Relaxed structures from a DFT study of O at the coincidence interface of Rh(111) with Ta-terminated WC-type TaN(0001)

They can include metastable forms and reference structures, such as a clean host or a free molecule. Learned potentials proposed many of the starting structures, and made any amorphous part.

A slab (N39ORh96Ta52, net moment 6.1 μB), relaxed in r2SCAN with the first 42 atoms held:
188
Lattice="10.7495 0 0 -5.3747 9.3093 0 0 0 34.85" pbc="T T F"
N 0.803 2.876 13.643
N 3.677 3.555 13.647
N -1.272 5.027 13.647
N 1.627 5.719 13.626
N 4.501 6.427 13.643
N -0.423 7.855 13.643
N 2.477 8.576 13.647
N 10.725 0.002 13.669
N 2.876 0.699 13.669
N 5.783 1.403 13.678
N 8.663 2.167 13.678
N 6.561 4.279 13.678
N -3.345 7.148 13.669
Ta 4.581 0.181 15.133
Ta 7.5 0.917 15.143
Ta -0.427 1.738 15.133
Ta 2.408 2.373 15.134
Ta 5.281 3.034 15.143
Ta 8.224 3.897 15.143
Ta 0.376 4.587 15.11
Ta 3.234 5.202 15.11
Ta 6.103 5.931 15.133
Ta -1.661 6.716 15.134
Ta 1.272 7.369 15.11
Ta 4.135 8.069 15.134
Ta -3.747 8.822 15.115
Rh 1.627 5.719 17.247
Rh 1.612 1.021 17.314
Rh 0.365 3.272 17.317
Rh 3.107 3.513 17.302
Rh -1.023 5.542 17.302
Rh 4.377 5.85 17.317
Rh 0.139 8.036 17.317
Rh -2.434 8.082 17.314
Rh 2.798 8.104 17.302
Rh 5.704 8.055 17.314
Rh 9.627 0.943 17.37
Rh 4.24 1.18 17.37
Rh 7.139 5.726 17.37
Rh 6.875 1.106 17.512
Rh 8.373 3.261 17.512
Rh 5.757 3.482 17.512
O 7.002 2.615 5.543
Ta 4.492 0.194 6.517
Ta 7.438 0.835 6.458
Ta -0.395 1.653 6.517
Ta 2.459 2.362 6.513
Ta 5.243 3.13 6.458
Ta 8.324 3.884 6.458
Ta 0.393 4.517 6.505
Ta 3.286 5.252 6.505
Ta 6.159 6.001 6.517
Ta -1.697 6.677 6.513
Ta 1.203 7.389 6.505
Ta 4.119 8.119 6.513
Ta -3.747 8.823 6.519
N 5.751 1.407 7.949
N 8.675 2.137 7.949
N 6.58 4.304 7.95
N 2.863 0.702 7.981
N 0.809 2.855 7.975
N 3.686 3.572 7.97
N -1.262 5.01 7.97
N 1.627 5.719 7.967
N 4.516 6.443 7.975
N -3.336 7.158 7.981
N -0.444 7.86 7.975
N 2.457 8.576 7.97
N 5.354 9.299 7.981
Ta 4.523 0.227 9.373
Ta 7.416 0.948 9.353
Ta -0.439 1.664 9.373
Ta 2.454 2.377 9.376
Ta 5.35 3.091 9.353
Ta 8.239 3.809 9.353
Ta 0.388 4.528 9.368
Ta 3.279 5.242 9.368
Ta 6.173 5.958 9.373
Ta -1.681 6.674 9.376
Ta 1.215 7.388 9.368
Ta 4.108 8.107 9.376
Ta -3.748 8.822 9.383
N 2.871 0.705 10.815
N 5.768 1.423 10.8
N 8.652 2.144 10.8
N 0.8 2.855 10.806
N 3.699 3.565 10.803
N 6.586 4.281 10.8
N -1.274 5.003 10.803
N 1.627 5.719 10.797
N 4.521 6.435 10.807
N -3.337 7.15 10.815
N -0.44 7.867 10.807
N 2.457 8.59 10.803
N 5.348 9.303 10.815
Ta 2.457 2.373 12.249
Ta 0.383 4.53 12.237
Ta 3.279 5.237 12.237
Ta -1.685 6.674 12.249
Ta 1.219 7.391 12.237
Ta 4.11 8.111 12.249
Ta 4.529 0.224 12.251
Ta 7.422 0.949 12.25
Ta -0.44 1.67 12.251
Ta 5.348 3.086 12.25
Ta 8.236 3.814 12.25
Ta 6.167 5.954 12.251
Ta -3.748 8.822 12.255
Rh 0.276 0.277 19.592
Rh 2.965 0.301 19.591
Rh 5.603 0.266 19.64
Rh 8.29 0.278 19.634
Rh -1.011 2.58 19.64
Rh 1.668 2.636 19.6
Rh 4.333 2.671 19.633
Rh -2.365 4.9 19.634
Rh 0.314 4.92 19.601
Rh 2.976 4.981 19.601
Rh 5.667 5.004 19.641
Rh -1.062 7.225 19.601
Rh -3.732 7.27 19.592
Rh 1.592 7.257 19.601
Rh 4.277 7.296 19.6
Rh 7.003 2.616 19.704
Rh 0.303 1.826 21.802
Rh 2.978 1.843 21.803
Rh 5.647 1.842 21.83
Rh 8.35 1.829 21.83
Rh -1.042 4.147 21.812
Rh 1.643 4.164 21.799
Rh 4.324 4.192 21.812
Rh 7.01 4.176 21.83
Rh -2.404 6.487 21.803
Rh 0.274 6.483 21.799
Rh 2.966 6.509 21.799
Rh 5.661 6.518 21.802
Rh -3.747 8.822 21.792
Rh -1.081 8.813 21.802
Rh 1.601 8.817 21.812
Rh 4.308 8.825 21.803
Rh 1.633 1.063 24.012
Rh 4.312 1.057 24.011
Rh 7.002 1.06 24.013
Rh 9.7 1.063 24.01
Rh 0.294 3.391 24.007
Rh 2.975 3.393 24.005
Rh 5.658 3.395 24.013
Rh 8.353 3.391 24.013
Rh -1.057 5.716 24.005
Rh 1.629 5.719 23.997
Rh 4.313 5.726 24.007
Rh 7.001 5.726 24.011
Rh -2.404 8.043 24.012
Rh 0.281 8.039 24.007
Rh 2.97 8.047 24.005
Rh 5.66 8.05 24.012
Rh 0.285 0.289 26.194
Rh 2.97 0.286 26.194
Rh 5.657 0.287 26.188
Rh 8.347 0.288 26.187
Rh -1.058 2.615 26.187
Rh 1.63 2.615 26.19
Rh 4.314 2.614 26.187
Rh 7.002 2.616 26.187
Rh -2.405 4.945 26.187
Rh 0.284 4.942 26.187
Rh 2.971 4.944 26.187
Rh 5.657 4.945 26.188
Rh -3.749 7.272 26.194
Rh -1.063 7.268 26.19
Rh 1.626 7.269 26.187
Rh 4.314 7.273 26.19
Rh 0.289 1.842 28.345
Rh 2.978 1.839 28.346
Rh 5.663 1.838 28.342
Rh 8.351 1.841 28.342
Rh -1.056 4.167 28.341
Rh 1.634 4.167 28.34
Rh 4.319 4.168 28.341
Rh 7.005 4.167 28.342
Rh -2.402 6.493 28.346
Rh 0.287 6.493 28.341
Rh 2.974 6.495 28.341
Rh 5.66 6.495 28.345
Rh -3.744 8.822 28.349
Rh -1.055 8.819 28.345
Rh 1.631 8.821 28.341
Rh 4.318 8.824 28.346

A slab (N39ORh96Ta52, net moment 5.1 μB), relaxed in r2SCAN with the first 42 atoms held:
188
Lattice="10.7495 0 0 -5.3747 9.3093 0 0 0 34.85" pbc="T T F"
N 0.803 2.876 13.643
N 3.677 3.555 13.647
N -1.272 5.027 13.647
N 1.627 5.719 13.626
N 4.501 6.427 13.643
N -0.423 7.855 13.643
N 2.477 8.576 13.647
N 10.725 0.002 13.669
N 2.876 0.699 13.669
N 5.783 1.403 13.678
N 8.663 2.167 13.678
N 6.561 4.279 13.678
N -3.345 7.148 13.669
Ta 4.581 0.181 15.133
Ta 7.5 0.917 15.143
Ta -0.427 1.738 15.133
Ta 2.408 2.373 15.134
Ta 5.281 3.034 15.143
Ta 8.224 3.897 15.143
Ta 0.376 4.587 15.11
Ta 3.234 5.202 15.11
Ta 6.103 5.931 15.133
Ta -1.661 6.716 15.134
Ta 1.272 7.369 15.11
Ta 4.135 8.069 15.134
Ta -3.747 8.822 15.115
Rh 1.627 5.719 17.247
Rh 1.612 1.021 17.314
Rh 0.365 3.272 17.317
Rh 3.107 3.513 17.302
Rh -1.023 5.542 17.302
Rh 4.377 5.85 17.317
Rh 0.139 8.036 17.317
Rh -2.434 8.082 17.314
Rh 2.798 8.104 17.302
Rh 5.704 8.055 17.314
Rh 9.627 0.943 17.37
Rh 4.24 1.18 17.37
Rh 7.139 5.726 17.37
Rh 6.875 1.106 17.512
Rh 8.373 3.261 17.512
Rh 5.757 3.482 17.512
Ta 4.521 0.229 6.504
Ta 7.415 0.946 6.505
Ta -0.441 1.661 6.504
Ta 2.454 2.376 6.503
Ta 5.349 3.093 6.505
Ta 8.241 3.809 6.505
Ta 0.386 4.525 6.5
Ta 3.281 5.241 6.5
Ta 6.175 5.957 6.504
Ta -1.681 6.674 6.503
Ta 1.214 7.391 6.5
Ta 4.108 8.107 6.503
Ta -3.748 8.822 6.505
N 2.868 0.705 7.97
N 5.762 1.422 7.971
N 8.656 2.139 7.971
N 0.8 2.854 7.968
N 3.695 3.569 7.968
N 6.588 4.287 7.971
N -1.269 5.003 7.968
N 1.627 5.719 7.964
N 4.522 6.436 7.968
N -3.335 7.152 7.97
N -0.441 7.868 7.968
N 2.455 8.585 7.968
N 5.349 9.301 7.97
Ta 4.522 0.228 9.37
Ta 7.417 0.946 9.371
Ta -0.44 1.663 9.37
Ta 2.455 2.376 9.367
Ta 5.348 3.092 9.371
Ta 8.241 3.81 9.371
Ta 0.386 4.526 9.363
Ta 3.281 5.241 9.363
Ta 6.174 5.958 9.37
Ta -1.682 6.674 9.367
Ta 1.215 7.391 9.363
Ta 4.109 8.107 9.367
Ta -3.748 8.822 9.37
N 2.87 0.704 10.811
N 5.765 1.421 10.812
N 8.655 2.143 10.812
N 0.8 2.855 10.804
N 3.696 3.566 10.805
N 6.585 4.285 10.812
N -1.272 5.005 10.805
N 1.627 5.719 10.796
N 4.521 6.435 10.804
N -3.337 7.151 10.811
N -0.44 7.867 10.804
N 2.458 8.588 10.805
N 5.349 9.303 10.811
Ta -0.439 1.67 12.25
Ta 2.456 2.373 12.246
Ta 0.384 4.53 12.235
Ta 3.279 5.237 12.235
Ta -1.685 6.675 12.246
Ta 1.219 7.391 12.235
Ta 4.111 8.11 12.246
Ta 4.528 0.224 12.25
Ta 7.423 0.948 12.256
Ta 5.347 3.086 12.256
Ta 8.236 3.815 12.256
Ta 6.167 5.955 12.25
Ta -3.748 8.822 12.251
Rh 0.276 0.277 19.592
Rh 2.965 0.302 19.592
Rh 5.604 0.268 19.643
Rh 8.29 0.278 19.636
Rh -1.011 2.58 19.639
Rh 1.668 2.637 19.598
Rh 4.334 2.672 19.633
Rh -2.365 4.9 19.635
Rh 0.315 4.919 19.599
Rh 2.975 4.982 19.599
Rh 5.667 5.005 19.641
Rh -1.062 7.226 19.601
Rh -3.731 7.27 19.591
Rh 1.591 7.257 19.6
Rh 4.278 7.296 19.601
Rh 7.003 2.615 19.706
Rh 0.305 1.826 21.801
Rh 2.977 1.844 21.802
Rh 5.646 1.845 21.831
Rh 8.352 1.831 21.831
Rh -1.04 4.149 21.811
Rh 1.644 4.165 21.798
Rh 4.324 4.194 21.811
Rh 7.011 4.18 21.83
Rh -2.403 6.488 21.803
Rh 0.274 6.482 21.798
Rh 2.967 6.508 21.798
Rh 5.663 6.519 21.803
Rh -3.746 8.822 21.792
Rh -1.083 8.812 21.803
Rh 1.602 8.815 21.813
Rh 4.312 8.825 21.803
Rh 1.633 1.064 24.014
Rh 4.313 1.061 24.007
Rh 7.003 1.061 24.016
Rh 9.7 1.066 24.007
Rh 0.294 3.391 24.005
Rh 2.977 3.393 24.004
Rh 5.657 3.394 24.009
Rh 8.355 3.389 24.01
Rh -1.056 5.717 24.007
Rh 1.63 5.72 23.996
Rh 4.313 5.727 24.009
Rh 7.002 5.722 24.011
Rh -2.399 8.047 24.012
Rh 0.285 8.04 24.003
Rh 2.968 8.048 24.001
Rh 5.656 8.053 24.012
Rh 0.293 0.282 26.203
Rh 2.965 0.278 26.203
Rh 5.655 0.286 26.177
Rh 8.352 0.286 26.176
Rh -1.054 2.618 26.187
Rh 1.632 2.614 26.184
Rh 4.312 2.616 26.187
Rh 7.003 2.621 26.176
Rh 0.283 4.944 26.181
Rh 2.974 4.946 26.181
Rh -2.407 4.955 26.196
Rh 5.663 4.955 26.197
Rh -3.747 7.273 26.159
Rh -1.071 7.269 26.198
Rh 1.628 7.268 26.187
Rh 4.325 7.271 26.199
Rh 0.292 1.845 28.346
Rh 2.975 1.843 28.348
Rh 5.662 1.839 28.334
Rh 8.351 1.843 28.334
Rh 7.005 4.12 28.331
Rh -1.052 4.168 28.343
Rh 1.634 4.168 28.335
Rh 4.317 4.169 28.342
Rh 0.289 6.489 28.342
Rh 2.975 6.495 28.341
Rh -1.012 8.845 28.334
Rh 1.632 8.821 28.334
Rh 4.277 8.851 28.335
Rh -2.364 6.474 28.426
Rh 5.624 6.476 28.428
Rh -3.742 8.866 28.431
O -3.745 7.271 29.591

A slab (N39ORh96Ta52, net moment 3.3 μB), relaxed in r2SCAN with the first 42 atoms held:
188
Lattice="10.7495 0 0 -5.3747 9.3093 0 0 0 34.85" pbc="T T F"
N 0.803 2.876 13.643
N 3.677 3.555 13.647
N -1.272 5.027 13.647
N 1.627 5.719 13.626
N 4.501 6.427 13.643
N -0.423 7.855 13.643
N 2.477 8.576 13.647
N 10.725 0.002 13.669
N 2.876 0.699 13.669
N 5.783 1.403 13.678
N 8.663 2.167 13.678
N 6.561 4.279 13.678
N -3.345 7.148 13.669
Ta 4.581 0.181 15.133
Ta 7.5 0.917 15.143
Ta -0.427 1.738 15.133
Ta 2.408 2.373 15.134
Ta 5.281 3.034 15.143
Ta 8.224 3.897 15.143
Ta 0.376 4.587 15.11
Ta 3.234 5.202 15.11
Ta 6.103 5.931 15.133
Ta -1.661 6.716 15.134
Ta 1.272 7.369 15.11
Ta 4.135 8.069 15.134
Ta -3.747 8.822 15.115
Rh 1.627 5.719 17.247
Rh 1.612 1.021 17.314
Rh 0.365 3.272 17.317
Rh 3.107 3.513 17.302
Rh -1.023 5.542 17.302
Rh 4.377 5.85 17.317
Rh 0.139 8.036 17.317
Rh -2.434 8.082 17.314
Rh 2.798 8.104 17.302
Rh 5.704 8.055 17.314
Rh 9.627 0.943 17.37
Rh 4.24 1.18 17.37
Rh 7.139 5.726 17.37
Rh 6.875 1.106 17.512
Rh 8.373 3.261 17.512
Rh 5.757 3.482 17.512
Ta 4.521 0.229 6.504
Ta 7.415 0.946 6.504
Ta -0.441 1.661 6.504
Ta 2.454 2.377 6.503
Ta 5.349 3.093 6.504
Ta 8.241 3.809 6.505
Ta 0.386 4.525 6.5
Ta 3.282 5.241 6.5
Ta 6.175 5.958 6.504
Ta -1.681 6.674 6.502
Ta 1.214 7.391 6.5
Ta 4.108 8.107 6.502
Ta -3.748 8.822 6.505
N 2.868 0.706 7.97
N 5.762 1.422 7.971
N 8.655 2.14 7.971
N 0.8 2.854 7.968
N 3.695 3.569 7.968
N 6.588 4.287 7.971
N -1.269 5.003 7.968
N 1.627 5.719 7.964
N 4.522 6.436 7.968
N -3.335 7.152 7.97
N -0.441 7.868 7.968
N 2.455 8.585 7.968
N 5.349 9.3 7.97
Ta 4.522 0.228 9.37
Ta 7.417 0.946 9.371
Ta -0.44 1.663 9.37
Ta 2.455 2.376 9.367
Ta 5.348 3.092 9.371
Ta 8.241 3.81 9.371
Ta 0.386 4.526 9.363
Ta 3.281 5.241 9.363
Ta 6.174 5.957 9.37
Ta -1.682 6.674 9.367
Ta 1.215 7.391 9.363
Ta 4.109 8.107 9.367
Ta -3.748 8.823 9.37
N 2.87 0.704 10.811
N 5.765 1.421 10.812
N 8.655 2.143 10.812
N 0.8 2.855 10.804
N 3.696 3.566 10.805
N 6.585 4.285 10.812
N -1.272 5.005 10.805
N 1.627 5.719 10.796
N 4.521 6.436 10.804
N -3.337 7.151 10.811
N -0.44 7.867 10.804
N 2.458 8.588 10.805
N 5.349 9.303 10.81
Ta 4.528 0.224 12.25
Ta -0.439 1.67 12.25
Ta 2.456 2.373 12.246
Ta 0.384 4.53 12.235
Ta 3.279 5.237 12.235
Ta -1.685 6.675 12.246
Ta 1.219 7.391 12.235
Ta 4.111 8.11 12.246
Ta 7.423 0.948 12.256
Ta 5.347 3.086 12.256
Ta 8.236 3.815 12.256
Ta 6.167 5.955 12.25
Ta -3.748 8.822 12.251
Rh 0.275 0.277 19.593
Rh 2.965 0.301 19.59
Rh 5.603 0.266 19.639
Rh 8.291 0.278 19.635
Rh -1.011 2.579 19.641
Rh 1.667 2.635 19.599
Rh 4.334 2.673 19.635
Rh -2.365 4.9 19.633
Rh 0.315 4.919 19.6
Rh 2.979 4.981 19.603
Rh 5.665 5.003 19.643
Rh -1.063 7.225 19.599
Rh -3.733 7.269 19.591
Rh 1.592 7.256 19.6
Rh 4.277 7.298 19.6
Rh 7.004 2.616 19.703
Rh 0.301 1.825 21.806
Rh 2.974 1.838 21.801
Rh 5.652 1.836 21.829
Rh 8.351 1.828 21.833
Rh -1.042 4.146 21.814
Rh 1.637 4.163 21.798
Rh 4.323 4.192 21.808
Rh 7.017 4.174 21.829
Rh -2.404 6.487 21.802
Rh 0.273 6.483 21.797
Rh 2.963 6.515 21.798
Rh 5.663 6.524 21.801
Rh -3.748 8.822 21.792
Rh -1.081 8.812 21.801
Rh 1.602 8.816 21.813
Rh 4.308 8.827 21.806
Rh 1.635 1.068 24.02
Rh 4.311 1.06 24.009
Rh 6.998 1.065 24.021
Rh 9.699 1.063 24.013
Rh 0.299 3.391 24.015
Rh 2.983 3.397 23.986
Rh 5.648 3.401 23.995
Rh 8.346 3.391 24.02
Rh -1.058 5.715 24.004
Rh 1.631 5.718 23.996
Rh 4.312 5.716 23.988
Rh 6.998 5.726 24.01
Rh -2.406 8.044 24.011
Rh 0.281 8.04 24.006
Rh 2.972 8.042 24.013
Rh 5.657 8.046 24.019
Rh 0.283 0.291 26.186
Rh 2.968 0.289 26.192
Rh 5.658 0.289 26.184
Rh 8.349 0.289 26.181
Rh -1.059 2.613 26.181
Rh 1.617 2.607 26.209
Rh 4.314 2.617 26.179
Rh 7.015 2.608 26.207
Rh -2.407 4.942 26.183
Rh 0.285 4.94 26.185
Rh 2.972 4.941 26.179
Rh 5.654 4.944 26.18
Rh -3.752 7.272 26.191
Rh -1.063 7.269 26.181
Rh 1.629 7.268 26.183
Rh 4.313 7.287 26.209
Rh 2.972 1.839 28.341
Rh 5.668 1.839 28.337
Rh -1.057 4.224 28.335
Rh 1.63 4.162 28.336
Rh 4.319 4.168 28.332
Rh 7.007 4.161 28.337
Rh -2.408 6.49 28.341
Rh 0.292 6.491 28.337
Rh 2.977 6.501 28.335
Rh 5.656 6.5 28.34
Rh -3.695 8.794 28.343
Rh -1.056 8.826 28.341
Rh 1.581 8.793 28.334
Rh 0.315 1.857 28.435
Rh 8.325 1.856 28.436
Rh 4.317 8.793 28.439
O 9.694 1.067 29.628
